Relaxed surfaces of NaClTe2Hf8Si8P4Cu4Se2 (I4/mmm)

Miller indices refer to the conventional cell with roughly a = 3.6 Å, c = 81.4 Å. A slab's termination, or an adsorbate's site, needn't be the most stable one. Unless it was free, the lattice is the bulk crystal's, which may come from another functional.

A (114) slab (5 Cl, 20 Cu, 40 Hf, 5 Na, 20 P, 10 Se, 40 Si and 10 Te atoms), relaxed in r2SCAN+rVV10 with the first 51 atoms held:
150
Lattice="5.0719 0 0 2.536 41.0393 0 0 0 27.3666" pbc="T T F"
Cu 1.268 10.955 11.587
Cu 3.804 10.955 11.587
Se 2.536 20.933 11.551
Hf 5.072 21.958 11.679
Te 5.072 2.683 11.834
Si 3.804 33.452 11.833
Si 6.34 33.452 11.833
Hf 2.536 4.101 12.011
Si 1.268 15.571 12.162
Si 3.804 15.571 12.162
Hf 2.536 26.16 12.203
P 5.072 27.079 12.317
Hf 5.072 8.294 12.533
P 2.536 9.2 12.646
P 2.536 30.272 12.715
Hf 5.072 31.178 12.827
P 5.072 12.393 13.043
Hf 2.536 13.312 13.158
Si 3.804 23.901 13.199
Si 6.34 23.901 13.199
Hf 2.536 35.371 13.35
Si 1.268 6.02 13.528
Si 3.804 6.02 13.528
Te 5.072 36.789 13.526
Hf 5.072 17.514 13.681
Se 2.536 18.54 13.809
Cu 3.804 28.518 13.774
Cu 6.34 28.518 13.774
Cl 2.536 40.099 13.939
Na 5.072 40.099 13.939
Cu 1.268 10.641 14.103
Cu 3.804 10.641 14.103
Se 5.072 20.619 14.068
Hf 2.536 21.645 14.196
Si 3.804 33.139 14.349
Si 6.34 33.139 14.349
Te 2.536 2.37 14.351
Hf 5.072 3.788 14.527
Si 1.268 15.258 14.678
Si 3.804 15.258 14.678
Hf 5.072 25.847 14.719
P 2.536 26.766 14.834
Hf 2.536 7.981 15.05
P 5.072 8.887 15.162
P 5.072 29.959 15.231
Hf 2.536 30.865 15.344
P 2.536 12.08 15.56
Hf 5.072 12.999 15.674
Si 3.804 23.587 15.715
Si 6.34 23.587 15.715
Hf 5.072 35.058 15.866
P 2.536 9.769 7.605
P 2.536 30.827 7.717
Te 5.072 36.741 7.7
Hf 5.072 8.997 7.829
P 5.072 13.163 8.011
Hf 5.072 31.536 8.062
Si 3.805 24.504 8.282
Si 6.339 24.504 8.282
Hf 2.536 13.861 8.408
Cl 2.536 40.451 8.414
Si 1.255 6.655 8.527
Si 3.817 6.655 8.527
Se 2.536 19.111 8.542
Hf 2.536 35.866 8.488
Na 5.072 40.778 8.635
Cu 3.81 29.106 8.751
Cu 6.333 29.106 8.751
Cu 1.269 11.337 8.897
Cu 3.803 11.337 8.897
Hf 5.072 18.298 8.941
Se 5.072 21.201 8.882
Te 2.536 3.168 9.085
Hf 2.536 22.207 9.214
Si 3.808 33.668 9.302
Si 6.336 33.668 9.302
Hf 5.072 4.443 9.513
Si 1.27 15.958 9.614
Si 3.802 15.958 9.614
Hf 5.072 26.486 9.746
P 2.536 27.395 9.666
Hf 2.536 8.642 10.044
P 5.072 9.603 10.197
P 5.072 30.501 10.293
Hf 2.536 31.425 10.379
P 2.536 12.667 10.57
Hf 5.072 13.636 10.67
Si 3.803 24.199 10.678
Si 6.341 24.199 10.678
Hf 5.072 35.638 10.784
Te 2.536 37.153 10.912
Si 1.253 6.349 10.994
Si 3.819 6.349 10.994
Hf 2.536 17.875 11.197
Cl 5.072 40.074 11.221
Na 2.536 40.505 11.178
Cu 3.776 28.777 11.283
Cu 6.368 28.777 11.283
Se 5.072 18.932 11.385
Si 1.255 5.718 16.06
Si 3.817 5.718 16.06
Te 2.536 36.431 16.108
Hf 2.536 17.262 16.23
Se 5.072 18.28 16.342
Cu 3.78 28.223 16.262
Cu 6.364 28.223 16.262
Cu 1.265 10.358 16.522
Cu 3.807 10.358 16.522
Se 2.536 20.24 16.502
Hf 5.072 21.306 16.691
Na 2.536 39.655 16.697
Cl 5.072 40.106 16.651
Te 5.072 1.973 16.941
Si 3.804 32.789 16.861
Si 6.34 32.789 16.861
Hf 2.536 3.522 17.09
Si 1.264 14.994 17.193
Si 3.808 14.994 17.193
Hf 2.536 25.539 17.183
P 5.072 26.496 17.269
Hf 5.072 7.746 17.473
Hf 5.072 30.458 17.782
P 2.536 8.545 17.852
P 2.536 29.582 17.902
Hf 2.536 12.716 18.11
P 5.072 11.858 18.312
Si 3.806 23.23 18.275
Si 6.338 23.23 18.275
Hf 2.536 34.632 18.405
Si 1.295 5.546 18.519
Si 3.777 5.546 18.519
Hf 5.072 16.973 18.666
Cu 3.802 27.847 18.797
Cu 6.342 27.847 18.797
Te 5.072 35.935 18.796
Cu 1.266 10.091 18.89
Cu 3.806 10.091 18.89
Hf 2.536 20.893 18.945
Se 2.536 17.98 19.009
Na 5.072 39.345 19.223
Hf 5.072 3.333 19.321
Se 5.072 20.073 19.346
Si 3.804 32.367 19.252
Si 6.339 32.367 19.252
Cl 2.536 39.569 19.447
Hf 5.072 25.387 19.468
Si 1.272 14.674 19.595
Si 3.8 14.674 19.595
P 2.536 26.11 19.835
Te 2.536 2.503 20.139

A (118) slab (5 Cl, 20 Cu, 40 Hf, 5 Na, 20 P, 10 Se, 40 Si and 10 Te atoms), relaxed in r2SCAN+rVV10 with the first 54 atoms held:
150
Lattice="5.0719 0 0 2.536 41.969 0 0 0 27.1462" pbc="T T F"
Si 1.268 13.541 11.328
Si 3.804 13.541 11.328
Se 2.536 18.937 11.366
Si 1.268 3.894 11.539
Si 3.804 3.894 11.539
Hf 5.072 19.939 11.615
P 5.072 10.28 11.823
Te 2.536 0.172 11.919
Hf 2.536 11.178 12.047
Cu 3.804 26.813 12.021
Cu 6.34 26.813 12.021
Hf 5.072 1.559 12.264
Hf 5.072 33.668 12.422
Hf 2.536 24.048 12.639
Cu 1.268 8.414 12.665
Cu 3.804 8.414 12.665
Te 2.536 35.055 12.767
P 5.072 24.947 12.863
Hf 5.072 15.288 13.07
Si 3.804 31.332 13.146
Si 6.34 31.332 13.146
Hf 2.536 5.659 13.285
Se 2.536 16.29 13.32
Si 3.804 21.686 13.357
Si 6.34 21.686 13.357
P 5.072 6.544 13.506
P 2.536 28.069 13.64
Na 2.536 38.291 13.573
Cl 5.072 38.291 13.573
Si 1.268 12.928 13.789
Si 3.804 12.928 13.789
Se 5.072 18.324 13.826
Hf 5.072 28.955 13.861
Si 1.268 3.282 14
Si 3.804 3.282 14
Hf 2.536 19.326 14.076
P 2.536 9.667 14.283
Te 2.536 41.528 14.379
Hf 5.072 10.565 14.507
Cu 3.804 26.2 14.482
Cu 6.34 26.2 14.482
Hf 2.536 0.946 14.725
Hf 2.536 33.055 14.882
Cu 1.268 7.801 15.125
Cu 3.804 7.801 15.125
Hf 5.072 23.436 15.1
Te 5.072 34.442 15.228
P 2.536 24.334 15.323
Hf 2.536 14.675 15.531
Si 3.804 30.719 15.607
Si 6.34 30.719 15.607
Se 5.072 15.677 15.781
Si 3.804 21.073 15.818
Si 6.34 21.073 15.818
Te 2.536 35.587 7.006
Hf 5.072 34.65 7.715
P 5.072 26.021 7.941
Cu 1.248 9.542 8.009
Cu 3.824 9.542 8.009
Hf 2.536 25.242 8.061
Se 2.536 17.432 8.169
Cl 5.072 39.558 8.183
P 5.072 7.654 8.314
Si 3.776 32.358 8.261
Si 6.368 32.358 8.261
Si 3.8 22.812 8.434
Si 6.343 22.812 8.434
Na 2.536 39.578 8.385
Hf 5.072 16.569 8.48
Hf 2.536 6.9 8.639
P 2.536 29.252 8.694
Se 5.072 19.515 8.758
Si 1.277 14.167 8.889
Si 3.795 14.167 8.889
Si 1.282 4.521 9.103
Si 3.79 4.521 9.103
Hf 5.072 30.049 9.07
Te 5.072 1.002 9.242
P 2.536 10.984 9.19
Hf 2.536 20.45 9.195
Cu 3.81 27.405 9.443
Cu 6.333 27.405 9.443
Hf 5.072 11.788 9.664
Hf 2.536 2.197 9.83
Hf 2.536 34.214 9.909
Hf 5.072 24.646 10.226
Te 5.072 35.737 10.231
Cu 1.275 9.016 10.312
Cu 3.797 9.016 10.312
P 2.536 25.546 10.495
Hf 2.536 15.939 10.656
Si 3.818 31.916 10.681
Si 6.326 31.916 10.681
Hf 5.072 6.296 10.871
Si 3.793 22.278 10.867
Si 6.35 22.278 10.867
Cl 2.536 38.573 10.868
Na 5.072 39.042 10.884
Se 5.072 16.992 10.974
P 2.536 7.138 11.109
P 5.072 28.611 11.183
Hf 2.536 29.521 11.388
Hf 5.072 5.093 15.758
P 2.536 6.003 15.963
P 5.072 27.476 16.037
Se 2.536 17.622 16.172
Si 1.257 12.336 16.28
Si 3.814 12.336 16.28
Hf 2.536 28.318 16.276
Na 5.072 37.541 16.262
Cl 2.536 38.01 16.278
Si 1.282 2.698 16.465
Si 3.79 2.698 16.465
Hf 5.072 18.675 16.49
P 5.072 9.067 16.651
Cu 3.811 25.598 16.835
Cu 6.333 25.598 16.835
Hf 2.536 9.968 16.92
Te 5.072 40.846 16.915
Hf 5.072 0.4 17.237
Hf 5.072 32.417 17.316
Hf 2.536 22.826 17.482
Cu 1.274 7.209 17.703
Cu 3.797 7.209 17.703
Te 2.536 33.612 17.904
Hf 5.072 14.164 17.951
P 5.072 23.63 17.956
Si 3.818 30.092 18.043
Si 6.326 30.092 18.043
Hf 2.536 4.565 18.077
Si 1.259 20.447 18.258
Si 3.813 20.447 18.258
Se 2.536 15.099 18.388
P 5.072 5.362 18.452
Hf 5.072 27.714 18.507
Si 1.264 11.802 18.712
Si 3.807 11.802 18.712
Hf 2.536 18.045 18.666
P 2.536 26.96 18.832
Na 2.536 37.005 18.761
Si 1.24 2.256 18.885
Si 3.832 2.256 18.885
Se 5.072 17.182 18.978
Cl 5.072 37.025 18.963
Hf 5.072 9.372 19.085
Cu 3.784 25.072 19.137
Cu 6.36 25.072 19.137
P 2.536 8.593 19.205
Hf 5.072 41.933 19.431
Te 2.536 40.996 20.14

A (116) slab (5 Cl, 20 Cu, 40 Hf, 5 Na, 20 P, 10 Se, 40 Si and 10 Te atoms), relaxed in r2SCAN+rVV10 with the first 64 atoms held:
150
Lattice="5.0719 0 0 0 41.4293 0 0 0 28.6083" pbc="T T F"
P 2.536 11.5 11.728
Si 1.268 5.109 11.824
Si 3.804 5.109 11.824
Na 0 39.566 11.811
Cl 2.536 39.566 11.811
Hf 0 12.411 11.898
P 2.536 26.204 11.895
Te 0 1.416 12.424
P 0 29.367 12.486
Si 1.268 22.977 12.582
Si 3.804 22.977 12.582
Hf 2.536 2.821 12.686
Cu 1.268 9.687 12.679
Cu 3.804 9.687 12.679
Hf 2.536 16.573 12.676
Hf 2.536 30.264 12.653
Se 0 17.589 12.865
Se 2.536 19.649 13.25
Hf 0 20.665 13.44
Cu 1.268 27.551 13.436
Cu 3.804 27.551 13.436
Hf 0 34.417 13.429
Hf 0 6.974 13.462
Si 1.268 14.261 13.533
Si 3.804 14.261 13.533
P 2.536 7.872 13.63
Te 2.536 35.822 13.692
P 0 11.034 14.221
Hf 2.536 24.827 14.218
Si 1.268 4.644 14.317
Si 3.804 4.644 14.317
Si 1.268 32.129 14.292
Si 3.804 32.129 14.292
Cl 0 39.101 14.304
Na 2.536 39.101 14.304
Hf 2.536 11.945 14.391
P 0 25.738 14.388
Te 2.536 0.951 14.917
P 2.536 28.901 14.978
Si 1.268 22.512 15.075
Si 3.804 22.512 15.075
Hf 0 29.798 15.146
Hf 0 2.355 15.179
Cu 1.268 9.222 15.172
Cu 3.804 9.222 15.172
Hf 0 16.108 15.168
Se 2.536 17.123 15.358
Se 0 19.183 15.743
Hf 2.536 20.199 15.933
Cu 1.268 27.085 15.929
Cu 3.804 27.085 15.929
Hf 2.536 33.952 15.922
Hf 2.536 6.509 15.955
Si 1.268 13.795 16.026
Si 3.804 13.795 16.026
P 0 7.406 16.123
Te 0 35.356 16.184
P 2.536 10.569 16.714
Hf 0 24.362 16.71
Si 1.268 31.663 16.784
Si 3.804 31.663 16.784
Na 0 38.635 16.797
Cl 2.536 38.635 16.797
P 2.536 25.272 16.88
P 0 30.165 7.529
Hf 2.536 30.88 7.92
Te 2.536 36.1 7.856
Cu 1.274 28.393 8.463
Cu 3.798 28.393 8.463
Hf 0 35.193 8.596
Cl 0 39.57 8.99
P 0 11.993 9.216
P 0 26.586 9.245
Na 2.536 40.11 9.2
Si 1.272 32.948 9.273
Si 3.8 32.948 9.273
Si 1.265 5.67 9.472
Si 3.807 5.67 9.472
Hf 2.536 25.775 9.462
Hf 2.536 12.716 9.609
Te 2.536 2.069 9.716
Se 2.536 17.991 10.099
Si 1.275 23.387 10.09
Si 3.797 23.387 10.09
P 2.536 29.733 10.087
Hf 0 3.346 10.203
Cu 1.263 10.202 10.172
Cu 3.809 10.202 10.172
Hf 0 30.649 10.214
Hf 0 17.129 10.408
Se 0 20.104 10.612
Hf 2.536 34.822 10.877
Hf 2.536 7.504 11.05
P 0 8.419 10.986
Si 1.271 14.769 10.967
Si 3.801 14.769 10.967
Hf 2.536 21.073 10.999
Cu 1.233 27.956 10.96
Cu 3.839 27.956 10.96
Te 0 36.331 11.099
Hf 0 25.298 11.751
Si 1.261 32.579 11.792
Si 3.811 32.579 11.792
Si 1.262 4.192 16.816
Si 3.81 4.192 16.816
Hf 0 11.476 16.892
Te 0 0.434 17.504
Cu 1.24 8.816 17.644
Cu 3.832 8.816 17.644
Si 1.272 22.019 17.607
Si 3.8 22.019 17.607
P 0 28.387 17.624
Hf 2.536 29.269 17.554
Hf 2.536 1.947 17.725
Hf 2.536 15.702 17.696
Se 0 16.7 17.864
Se 2.536 18.628 18.128
Hf 0 6.122 18.388
Hf 0 19.678 18.394
Cu 1.26 26.581 18.4
Cu 3.812 26.581 18.4
Hf 0 33.424 18.406
P 2.536 7.037 18.529
Si 1.267 13.369 18.526
Si 3.805 13.369 18.526
Te 2.536 34.696 18.895
Hf 2.536 23.948 19.086
Si 1.269 31.101 19.135
Si 3.803 31.101 19.135
Si 1.272 3.817 19.327
Si 3.8 3.817 19.327
P 0 10.103 19.342
Hf 2.536 11.025 19.316
P 0 24.842 19.371
Na 2.536 38.094 19.41
Cl 0 38.625 19.617
Hf 0 1.572 20.006
Hf 0 15.275 20.115
Si 1.256 21.574 20.055
Si 3.816 21.574 20.055
Cu 1.274 8.34 20.151
Cu 3.797 8.34 20.151
Se 2.536 16.257 20.508
Hf 2.536 19.191 20.6
Hf 2.536 5.872 20.694
Te 2.536 0.668 20.75
Si 1.27 12.915 20.895
Si 3.802 12.915 20.895
Se 0 18.345 20.961
P 0 6.56 21.081

A (116) slab (5 Cl, 20 Cu, 40 Hf, 5 Na, 20 P, 10 Se, 40 Si and 10 Te atoms), relaxed in r2SCAN+rVV10 with the first 50 atoms held:
150
Lattice="5.0719 0 0 0 41.4293 0 0 0 26.9382" pbc="T T F"
Se 0 20.115 11.518
Hf 2.536 7.44 11.73
Hf 2.536 21.13 11.708
Cu 1.268 28.016 11.704
Cu 3.804 28.016 11.704
Hf 2.536 34.883 11.697
Si 1.268 14.726 11.802
Si 3.804 14.726 11.802
P 0 8.337 11.898
Te 0 36.287 11.96
P 2.536 11.5 12.489
Hf 0 25.293 12.486
Si 1.268 5.109 12.585
Si 3.804 5.109 12.585
Si 1.268 32.594 12.56
Si 3.804 32.594 12.56
Na 0 39.566 12.572
Cl 2.536 39.566 12.572
Hf 0 12.411 12.659
P 2.536 26.204 12.656
Te 0 1.416 13.185
P 0 29.367 13.247
Si 1.268 22.977 13.343
Si 3.804 22.977 13.343
Hf 2.536 2.821 13.447
Cu 1.268 9.687 13.44
Cu 3.804 9.687 13.44
Hf 2.536 16.573 13.437
Hf 2.536 30.264 13.414
Se 0 17.589 13.626
Se 2.536 19.649 14.011
Hf 0 6.974 14.223
Hf 0 20.665 14.201
Cu 1.268 27.551 14.197
Cu 3.804 27.551 14.197
Hf 0 34.417 14.19
Si 1.268 14.261 14.294
Si 3.804 14.261 14.294
P 2.536 7.872 14.391
Te 2.536 35.822 14.453
P 0 11.034 14.982
Hf 2.536 24.827 14.978
Si 1.268 4.644 15.078
Si 3.804 4.644 15.078
P 0 25.738 15.149
Si 1.268 32.129 15.053
Si 3.804 32.129 15.053
Cl 0 39.101 15.065
Na 2.536 39.101 15.065
Hf 2.536 11.945 15.152
Cl 2.536 40.436 7.133
Na 0 40.859 7.398
P 2.536 12.468 7.536
Si 1.269 6.22 7.733
Si 3.803 6.22 7.733
P 2.536 26.999 7.682
Si 1.265 33.337 7.69
Si 3.807 33.337 7.69
Hf 0 26.231 7.848
Te 0 2.68 7.885
Hf 0 13.166 7.947
P 0 30.261 8.212
Hf 2.536 3.899 8.424
Se 0 18.468 8.403
Si 1.264 23.821 8.359
Si 3.808 23.821 8.359
Cu 1.269 10.672 8.466
Cu 3.803 10.672 8.466
Hf 2.536 31.067 8.54
Hf 2.536 17.619 8.751
Se 2.536 20.55 8.873
Cu 1.273 28.463 9.107
Cu 3.799 28.463 9.107
Hf 0 35.237 9.202
Te 2.536 36.583 9.169
Hf 0 8.018 9.324
P 2.536 8.887 9.254
Si 1.265 15.248 9.27
Si 3.807 15.248 9.27
Hf 0 21.506 9.26
Na 2.536 39.838 9.798
Hf 2.536 25.75 10.043
Cl 0 40.392 10.02
Si 1.266 5.63 10.088
Si 3.806 5.63 10.088
P 0 11.923 10.073
Si 1.267 33.008 10.087
Si 3.805 33.008 10.087
Hf 2.536 12.872 10.217
P 0 26.661 10.26
Te 2.536 1.938 10.598
Si 1.258 23.422 10.821
Si 3.814 23.422 10.821
P 2.536 29.76 10.762
Hf 0 3.293 10.86
Hf 0 30.677 10.912
Cu 1.291 10.139 10.977
Cu 3.78 10.139 10.977
Hf 0 17.07 10.971
Se 2.536 18.13 11.224
P 2.536 28.921 15.688
Te 2.536 0.891 15.773
Cu 1.296 9.28 15.911
Cu 3.776 9.28 15.911
Si 1.268 22.48 15.873
Si 3.804 22.48 15.873
Hf 0 29.763 15.852
Hf 0 2.409 15.986
Hf 0 16.164 15.965
Se 2.536 17.161 16.134
Se 0 19.093 16.399
Cu 1.275 27.087 16.587
Cu 3.797 27.087 16.587
Hf 2.536 6.581 16.652
Hf 2.536 20.142 16.66
Hf 2.536 33.905 16.717
P 0 7.499 16.794
Si 1.268 13.832 16.793
Si 3.804 13.832 16.793
Te 0 35.408 17.076
Hf 0 24.354 17.398
Si 1.268 31.582 17.542
Si 3.804 31.582 17.542
Si 1.265 4.278 17.594
Si 3.807 4.278 17.594
P 2.536 10.566 17.608
Hf 0 11.487 17.582
Na 0 39.201 17.75
P 2.536 25.172 17.816
Cl 2.536 38.699 17.849
Hf 2.536 29.252 18.161
Hf 2.536 2.043 18.27
Si 1.28 22.019 18.333
Si 3.792 22.019 18.333
Cu 1.262 8.801 18.417
Cu 3.81 8.801 18.417
Hf 2.536 15.731 18.383
P 0 28.512 18.488
Se 0 16.714 18.778
Hf 0 19.639 18.874
Cu 1.256 26.669 18.923
Cu 3.816 26.669 18.923
Te 0 1.081 18.999
Hf 0 6.333 18.957
Hf 0 33.414 18.978
Si 1.267 13.373 19.164
Si 3.805 13.373 19.164
Se 2.536 18.805 19.235
P 2.536 7.02 19.344
Te 2.536 34.01 19.996
